Sr2Cu2SnSe5 (C2/m)

Sr2Cu2SnSe5 was derived from Sr2Cu2HfSe5 (C2/m; itself a constructed crystal) by replacing Hf by Sn.

Method
r2SCAN: meta-GGA DFT (VASP), gave the structure
PBEsol: plane-wave DFT (VASP), relaxed for itself
PET-OMat-S: machine-learned potential, relaxed for itself

Computing times, on virtual CPUs of a shared Intel Xeon server
Method | k-points | One run
r2SCAN (VASP) | 8×8×8 | not given
r2SCAN (GPAW) | 8×8×8 | 30 min on 8 CPUs
PBEsol (VASP) | 8×8×8 | not given
HSE06 (VASP) | 5×5×5 | not given
PET-OMat-S | n/a | under 1 s on 1 CPU
One run is the wall time to compute the 10-atom cell from scratch, at fixed geometry with those k-points, plus any analysis of its bands, orbitals and charges, which differs between methods.

An atom moved by 1.6 Å as the cell relaxed, so its bonds may not be those that it was built with. The density of states is a broadened average over interpolated bands, and can be 20% or more from the value at the Fermi level itself.

Properties
Property | Method and value
Formation energy (eV/atom) | r2SCAN gives −1.096, PBEsol gives −0.955, PET-OMat-S gives −0.941
Volume per atom (Å³) | r2SCAN gives 23.85, PBEsol gives 22.96, PET-OMat-S gives 24.23
Bulk modulus (GPa) | PET-OMat-S gives 48
Density of states at E_F (states/eV per atom) | r2SCAN gives 0.23, PBEsol gives 0.29

It has no band gap in r2SCAN, and the states at the Fermi level are mainly Se p and Cu d.

Stability
At 0 K, PET-OMat-S finds no imaginary vibration in a supercell of 80 atoms.

Structure
data_Sr2Cu2SnSe5
_symmetry_space_group_name_H-M 'C2/m'
_symmetry_Int_Tables_number 12
_cell_length_a 13.108
_cell_length_b 4.083
_cell_length_c 10.062
_cell_angle_alpha 90
_cell_angle_beta 117.67
_cell_angle_gamma 90
loop_
_atom_site_label
_atom_site_fract_x
_atom_site_fract_y
_atom_site_fract_z
Cu1 0.3529 0 0.5854
Se1 0 0.5 0.5
Se2 0.1667 0 0.3036
Se3 0.3749 0 0.0428
Sr1 0.1546 0 0.7289
Sn1 0 0 0